Relaxed structures from a DFT study of the etch step (*Ge)2(*SiH)GeH + H2O(g) + H2O(g) → (*Ge)2(*SiH)Ge(OH) + H2(g) + H2O(g) (H2O replacing H, with a second H2O as the proton's relay) on Si0.5Ge0.5(100)-(2×1), with one H on each dimer atom

They can include metastable forms and reference structures, such as a clean host or a free molecule. Learned potentials proposed many of the starting structures, and made any amorphous part.

A slab (Ge28H28O2Si28), relaxed in r2SCAN+rVV10 with the first 32 atoms held:
86
Lattice="11.0667 0 0 0 11.0667 0 0 0 25" pbc="T T F"
H 3.598 0.842 6.015
H 9.121 0.841 6.005
H 4.704 1.916 6.021
H 10.257 1.954 6.036
H 0.807 3.582 6.037
H 6.372 3.599 6.016
H 1.93 4.685 6.029
H 7.483 4.721 6.046
H 9.133 6.326 6.044
H 3.584 6.371 6
H 4.724 7.489 6.036
H 10.237 7.505 6.044
H 0.831 9.102 6.049
H 6.342 9.119 6.042
H 1.928 10.234 6.016
H 7.467 10.225 6.018
Ge 2.767 0 6.959
Ge 8.3 0 6.959
Si 0 2.767 6.959
Ge 5.533 2.767 6.959
Ge 2.767 5.533 6.959
Si 8.3 5.533 6.959
Si 0 8.3 6.959
Si 5.533 8.3 6.959
Si 1.383 1.383 8.343
Ge 6.917 1.383 8.343
Si 4.15 4.15 8.343
Ge 9.683 4.15 8.343
Si 1.383 6.917 8.343
Si 6.917 6.917 8.343
Ge 4.15 9.683 8.343
Ge 9.683 9.683 8.343
Si 2.724 2.805 9.673
Si 0.049 5.512 9.702
Ge 5.534 5.533 9.72
Ge 2.753 8.279 9.741
Si 8.259 8.306 9.687
Si 5.552 11.048 9.714
Ge 11.064 0.046 9.762
Ge 8.332 2.741 9.789
Ge 4.12 1.385 10.983
Ge 9.665 6.902 10.983
Si 1.359 4.118 11.131
Si 6.93 4.161 11.062
Si 1.394 9.7 11.058
Si 9.712 1.395 11.234
Ge 4.165 6.921 11.218
Ge 6.919 9.679 11.17
Ge 5.544 2.762 12.37
Si 8.278 5.548 12.352
Ge 11.043 8.33 12.366
Si 2.773 11.056 12.352
Si 0.029 2.757 12.589
Ge 2.724 5.483 12.596
Si 5.548 8.316 12.626
Ge 8.345 0 12.66
Si 1.457 1.275 13.825
Si 6.988 6.851 13.832
Si 4.099 9.778 13.825
Ge 4.219 4.079 13.928
Ge 9.615 4.233 13.85
Ge 1.291 6.975 13.906
Si 9.788 9.616 13.934
Ge 6.835 1.443 13.963
Si 5.003 0.449 15.124
Ge 3.266 2.172 15.129
Si 6.04 5.104 15.093
Si 10.523 6.049 15.114
Ge 8.799 7.782 15.118
Ge 2.301 8.844 15.095
Si 0.556 10.549 15.069
Ge 7.742 3.361 15.163
H 5.325 0.033 16.519
O 8.594 0.377 16.475
H 5.688 5.522 16.483
H 10.862 5.641 16.518
H 2.697 8.5 16.541
H 0.295 10.904 16.494
H 9.306 1.012 16.649
H 2.822 2.519 16.571
H 8.116 3.092 16.627
H 8.379 8.134 16.558
H 0.622 2.296 16.795
O 10.733 2.412 16.753
H 10.587 3.361 16.836
H 8.834 10.662 16.981

A slab (Ge28H28O2Si28), relaxed in r2SCAN+rVV10 with the first 32 atoms held:
86
Lattice="11.0667 0 0 0 11.0667 0 0 0 25" pbc="T T F"
H 3.598 0.842 6.015
H 9.121 0.841 6.005
H 4.704 1.916 6.021
H 10.257 1.954 6.036
H 0.807 3.582 6.037
H 6.372 3.599 6.016
H 1.93 4.685 6.029
H 7.483 4.721 6.046
H 9.133 6.326 6.044
H 3.584 6.371 6
H 4.724 7.489 6.036
H 10.237 7.505 6.044
H 0.831 9.102 6.049
H 6.342 9.119 6.042
H 1.928 10.234 6.016
H 7.467 10.225 6.018
Ge 2.767 0 6.959
Ge 8.3 0 6.959
Si 0 2.767 6.959
Ge 5.533 2.767 6.959
Ge 2.767 5.533 6.959
Si 8.3 5.533 6.959
Si 0 8.3 6.959
Si 5.533 8.3 6.959
Si 1.383 1.383 8.343
Ge 6.917 1.383 8.343
Si 4.15 4.15 8.343
Ge 9.683 4.15 8.343
Si 1.383 6.917 8.343
Si 6.917 6.917 8.343
Ge 4.15 9.683 8.343
Ge 9.683 9.683 8.343
Si 2.729 2.807 9.675
Si 0.052 5.512 9.703
Ge 5.534 5.529 9.721
Ge 2.754 8.276 9.742
Si 8.257 8.307 9.686
Si 5.549 11.048 9.716
Ge 11.06 0.047 9.758
Ge 8.331 2.742 9.788
Ge 4.124 1.389 10.99
Ge 9.663 6.903 10.98
Si 1.391 9.703 11.048
Si 1.374 4.128 11.135
Si 6.93 4.159 11.065
Si 9.713 1.399 11.23
Ge 4.163 6.913 11.22
Ge 6.906 9.669 11.17
Si 8.277 5.55 12.349
Si 2.76 11.061 12.343
Ge 5.549 2.762 12.386
Ge 11.056 8.321 12.358
Ge 8.334 -0.001 12.642
Si 0.038 2.768 12.574
Ge 2.74 5.482 12.624
Si 5.536 8.301 12.633
Si 1.462 1.295 13.82
Ge 9.628 4.24 13.83
Si 6.979 6.83 13.845
Si 4.077 9.777 13.809
Ge 1.29 6.984 13.925
Si 9.78 9.609 13.901
Ge 6.842 1.433 13.975
Ge 4.24 4.068 13.967
Si 4.989 0.431 15.11
Si 6.079 5.069 15.139
Si 10.526 6.042 15.123
Ge 8.801 7.776 15.101
Ge 2.274 8.877 15.112
Si 0.514 10.588 15.053
Ge 3.267 2.163 15.155
Ge 7.801 3.333 15.173
H 5.738 5.5 16.524
H 10.853 5.648 16.525
H 8.38 8.154 16.54
H 0.163 10.999 16.453
H 5.277 10.976 16.476
H 2.828 2.493 16.592
H 8.315 3.044 16.587
H 2.676 8.554 16.561
H 8.015 10.297 16.915
O 8.091 0.189 16.99
H 9.039 0.359 16.968
H 6.706 1.554 17.54
O 6.057 2.268 17.629
H 5.297 1.855 18.047

A slab (Ge28H28O2Si28), relaxed in r2SCAN+rVV10 with the first 32 atoms held:
86
Lattice="11.0667 0 0 0 11.0667 0 0 0 25" pbc="T T F"
H 3.598 0.842 6.015
H 9.121 0.841 6.005
H 4.704 1.916 6.021
H 10.257 1.954 6.036
H 0.807 3.582 6.037
H 6.372 3.599 6.016
H 1.93 4.685 6.029
H 7.483 4.721 6.046
H 9.133 6.326 6.044
H 3.584 6.371 6
H 4.724 7.489 6.036
H 10.237 7.505 6.044
H 0.831 9.102 6.049
H 6.342 9.119 6.042
H 1.928 10.234 6.016
H 7.467 10.225 6.018
Ge 2.767 0 6.959
Ge 8.3 0 6.959
Si 0 2.767 6.959
Ge 5.533 2.767 6.959
Ge 2.767 5.533 6.959
Si 8.3 5.533 6.959
Si 0 8.3 6.959
Si 5.533 8.3 6.959
Si 1.383 1.383 8.343
Ge 6.917 1.383 8.343
Si 4.15 4.15 8.343
Ge 9.683 4.15 8.343
Si 1.383 6.917 8.343
Si 6.917 6.917 8.343
Ge 4.15 9.683 8.343
Ge 9.683 9.683 8.343
Si 2.727 2.806 9.675
Si 0.053 5.512 9.702
Ge 5.533 5.532 9.721
Ge 2.753 8.277 9.742
Si 8.257 8.306 9.687
Si 5.549 11.049 9.715
Ge 11.063 0.046 9.76
Ge 8.331 2.74 9.787
Ge 4.12 1.386 10.989
Ge 9.667 6.902 10.979
Si 1.371 4.127 11.134
Si 6.93 4.16 11.061
Si 1.395 9.702 11.054
Si 9.712 1.397 11.23
Ge 4.163 6.918 11.222
Ge 6.906 9.67 11.17
Si 8.283 5.545 12.345
Ge 5.537 2.773 12.378
Ge 11.051 8.324 12.361
Si 2.768 11.056 12.353
Si 0.039 2.763 12.574
Ge 2.734 5.488 12.619
Si 5.536 8.309 12.637
Ge 8.335 11.063 12.643
Si 1.458 1.287 13.817
Ge 9.632 4.236 13.835
Si 6.988 6.835 13.828
Si 4.085 9.783 13.835
Ge 1.289 6.987 13.924
Si 9.78 9.608 13.912
Ge 6.824 1.435 13.956
Ge 4.223 4.071 13.965
Si 4.99 0.451 15.135
Si 6.072 5.08 15.108
Si 10.522 6.046 15.12
Ge 8.795 7.776 15.109
Ge 2.269 8.879 15.117
Si 0.511 10.591 15.067
Ge 3.253 2.169 15.154
Ge 7.788 3.328 15.158
H 5.729 5.561 16.481
H 10.849 5.644 16.522
H 8.367 8.132 16.544
H 0.168 11.003 16.461
H 5.324 11.062 16.513
H 2.779 2.505 16.577
H 8.259 2.995 16.583
H 2.664 8.538 16.564
O 5.584 2.762 17.474
H 4.819 2.562 18.02
H 6.125 3.373 18.006
H 7.064 5.423 18.148
H 8.143 4.448 18.595
O 7.227 4.694 18.757

A slab (Ge28H28O2Si28), relaxed in r2SCAN+rVV10 with the first 32 atoms held:
86
Lattice="11.0667 0 0 0 11.0667 0 0 0 25" pbc="T T F"
H 3.598 0.842 6.015
H 9.121 0.841 6.005
H 4.704 1.916 6.021
H 10.257 1.954 6.036
H 0.807 3.582 6.037
H 6.372 3.599 6.016
H 1.93 4.685 6.029
H 7.483 4.721 6.046
H 9.133 6.326 6.044
H 3.584 6.371 6
H 4.724 7.489 6.036
H 10.237 7.505 6.044
H 0.831 9.102 6.049
H 6.342 9.119 6.042
H 1.928 10.234 6.016
H 7.467 10.225 6.018
Ge 2.767 0 6.959
Ge 8.3 0 6.959
Si 0 2.767 6.959
Ge 5.533 2.767 6.959
Ge 2.767 5.533 6.959
Si 8.3 5.533 6.959
Si 0 8.3 6.959
Si 5.533 8.3 6.959
Si 1.383 1.383 8.343
Ge 6.917 1.383 8.343
Si 4.15 4.15 8.343
Ge 9.683 4.15 8.343
Si 1.383 6.917 8.343
Si 6.917 6.917 8.343
Ge 4.15 9.683 8.343
Ge 9.683 9.683 8.343
Si 2.72 2.807 9.672
Si 0.048 5.513 9.705
Ge 5.539 5.533 9.721
Ge 2.756 8.278 9.742
Si 8.258 8.298 9.688
Si 5.549 11.044 9.715
Ge 11.063 0.052 9.757
Ge 8.332 2.743 9.788
Ge 4.113 1.384 10.977
Ge 9.659 6.893 10.993
Si 1.395 9.708 11.046
Si 1.364 4.127 11.137
Si 6.94 4.167 11.067
Si 9.715 1.401 11.231
Ge 4.171 6.92 11.219
Ge 6.906 9.659 11.169
Ge 11.047 8.337 12.345
Ge 5.526 2.778 12.351
Si 8.291 5.532 12.385
Si 2.77 11.055 12.353
Si 0.029 2.771 12.591
Ge 2.734 5.494 12.603
Ge 8.336 11.056 12.627
Si 5.546 8.296 12.652
Si 1.458 1.289 13.816
Si 4.083 9.773 13.836
Ge 6.823 1.441 13.904
Ge 4.235 4.09 13.943
Ge 9.636 4.226 13.903
Si 6.997 6.827 13.87
Ge 1.282 6.993 13.888
Si 9.773 9.606 13.907
Si 5.003 0.456 15.098
Ge 3.268 2.179 15.124
Si 6.071 5.062 15.141
Si 10.554 6.063 15.136
Ge 8.815 7.778 15.134
Ge 2.264 8.865 15.109
Si 0.513 10.584 15.053
Ge 7.761 3.294 15.173
H 5.354 0.056 16.493
H 5.701 5.466 16.527
H 11.021 5.747 16.512
H 0.169 10.995 16.454
H 2.841 2.515 16.572
H 8.097 2.825 16.59
H 8.404 8.164 16.564
H 2.647 8.521 16.558
H 0.773 3.064 16.94
H 10.706 2.047 16.965
O 10.88 2.994 16.998
H 9.493 4.361 17.627
O 8.763 4.983 17.763
H 9.165 5.739 18.2

A slab (Ge28H24OSi28), relaxed in r2SCAN+rVV10 with the first 32 atoms held:
81
Lattice="11.0667 0 0 0 11.0667 0 0 0 25" pbc="T T F"
H 3.598 0.842 6.015
H 9.121 0.841 6.005
H 4.704 1.916 6.021
H 10.257 1.954 6.036
H 0.807 3.582 6.037
H 6.372 3.599 6.016
H 1.93 4.685 6.029
H 7.483 4.721 6.046
H 9.133 6.326 6.044
H 3.584 6.371 6
H 4.724 7.489 6.036
H 10.237 7.505 6.044
H 0.831 9.102 6.049
H 6.342 9.119 6.042
H 1.928 10.234 6.016
H 7.467 10.225 6.018
Ge 2.767 0 6.959
Ge 8.3 0 6.959
Si 0 2.767 6.959
Ge 5.533 2.767 6.959
Ge 2.767 5.533 6.959
Si 8.3 5.533 6.959
Si 0 8.3 6.959
Si 5.533 8.3 6.959
Si 1.383 1.383 8.343
Ge 6.917 1.383 8.343
Si 4.15 4.15 8.343
Ge 9.683 4.15 8.343
Si 1.383 6.917 8.343
Si 6.917 6.917 8.343
Ge 4.15 9.683 8.343
Ge 9.683 9.683 8.343
Si 2.727 2.807 9.674
Si 0.049 5.513 9.703
Ge 5.533 5.534 9.722
Ge 2.752 8.278 9.741
Si 8.26 8.301 9.687
Si 5.549 11.048 9.714
Ge 11.064 0.046 9.76
Ge 8.331 2.741 9.787
Ge 4.119 1.386 10.987
Ge 9.663 6.899 10.988
Si 1.369 4.128 11.13
Si 6.933 4.163 11.061
Si 1.394 9.701 11.056
Si 9.715 1.4 11.229
Ge 4.163 6.922 11.222
Ge 6.906 9.665 11.165
Ge 5.536 2.779 12.369
Si 8.276 5.543 12.361
Ge 11.051 8.325 12.363
Si 2.767 11.059 12.355
Si 0.043 2.764 12.574
Ge 2.727 5.493 12.612
Si 5.536 8.312 12.64
Ge 8.342 11.054 12.632
Si 1.458 1.288 13.822
Ge 9.646 4.237 13.846
Si 6.984 6.846 13.845
Si 4.079 9.778 13.838
Ge 6.822 1.418 13.931
Ge 4.219 4.08 13.949
Ge 1.289 6.992 13.926
Si 9.783 9.608 13.913
Si 4.987 0.455 15.12
Ge 3.255 2.18 15.149
Ge 7.768 3.316 15.131
Si 6.051 5.093 15.112
Si 10.523 6.057 15.127
Ge 8.795 7.785 15.121
Ge 2.263 8.882 15.124
Si 0.506 10.597 15.076
H 5.34 0.039 16.507
H 5.732 5.482 16.518
H 10.859 5.66 16.527
H 0.162 11.007 16.469
H 2.827 2.524 16.584
H 8.373 8.149 16.553
H 2.662 8.538 16.568
O 8.192 2.789 16.799
H 8.624 3.491 17.296

A slab (Ge28H24OSi28), relaxed in r2SCAN+rVV10 with the first 32 atoms held:
81
Lattice="11.0667 0 0 0 11.0667 0 0 0 25" pbc="T T F"
H 3.598 0.842 6.015
H 9.121 0.841 6.005
H 4.704 1.916 6.021
H 10.257 1.954 6.036
H 0.807 3.582 6.037
H 6.372 3.599 6.016
H 1.93 4.685 6.029
H 7.483 4.721 6.046
H 9.133 6.326 6.044
H 3.584 6.371 6
H 4.724 7.489 6.036
H 10.237 7.505 6.044
H 0.831 9.102 6.049
H 6.342 9.119 6.042
H 1.928 10.234 6.016
H 7.467 10.225 6.018
Ge 2.767 0 6.959
Ge 8.3 0 6.959
Si 0 2.767 6.959
Ge 5.533 2.767 6.959
Ge 2.767 5.533 6.959
Si 8.3 5.533 6.959
Si 0 8.3 6.959
Si 5.533 8.3 6.959
Si 1.383 1.383 8.343
Ge 6.917 1.383 8.343
Si 4.15 4.15 8.343
Ge 9.683 4.15 8.343
Si 1.383 6.917 8.343
Si 6.917 6.917 8.343
Ge 4.15 9.683 8.343
Ge 9.683 9.683 8.343
Si 2.727 2.806 9.674
Si 0.05 5.512 9.702
Ge 5.533 5.534 9.722
Ge 2.753 8.278 9.741
Si 8.258 8.301 9.687
Si 5.55 11.048 9.714
Ge 11.064 0.046 9.76
Ge 8.332 2.741 9.787
Ge 4.12 1.385 10.987
Ge 9.663 6.898 10.988
Si 1.369 4.127 11.13
Si 6.934 4.164 11.061
Si 1.395 9.702 11.055
Si 9.715 1.4 11.23
Ge 4.162 6.921 11.222
Ge 6.906 9.665 11.165
Ge 5.537 2.777 12.369
Si 8.277 5.543 12.363
Ge 11.051 8.326 12.361
Si 2.767 11.058 12.356
Si 0.043 2.765 12.576
Ge 2.725 5.492 12.612
Si 5.535 8.312 12.64
Ge 8.341 11.054 12.631
Si 1.458 1.287 13.823
Ge 9.645 4.236 13.849
Si 6.984 6.846 13.844
Si 4.078 9.777 13.839
Ge 6.821 1.416 13.931
Ge 4.218 4.078 13.947
Ge 1.286 6.99 13.924
Si 9.782 9.609 13.912
Si 4.987 0.454 15.119
Ge 3.256 2.178 15.148
Ge 7.761 3.317 15.13
Si 6.048 5.094 15.11
Si 10.523 6.056 15.129
Ge 8.796 7.786 15.12
Ge 2.262 8.878 15.123
Si 0.506 10.595 15.075
H 5.34 0.037 16.507
H 5.728 5.486 16.515
H 10.86 5.66 16.529
H 0.161 11.005 16.467
H 2.827 2.523 16.583
H 8.375 8.153 16.551
H 2.662 8.534 16.567
O 8.187 2.783 16.796
H 8.511 3.513 17.331
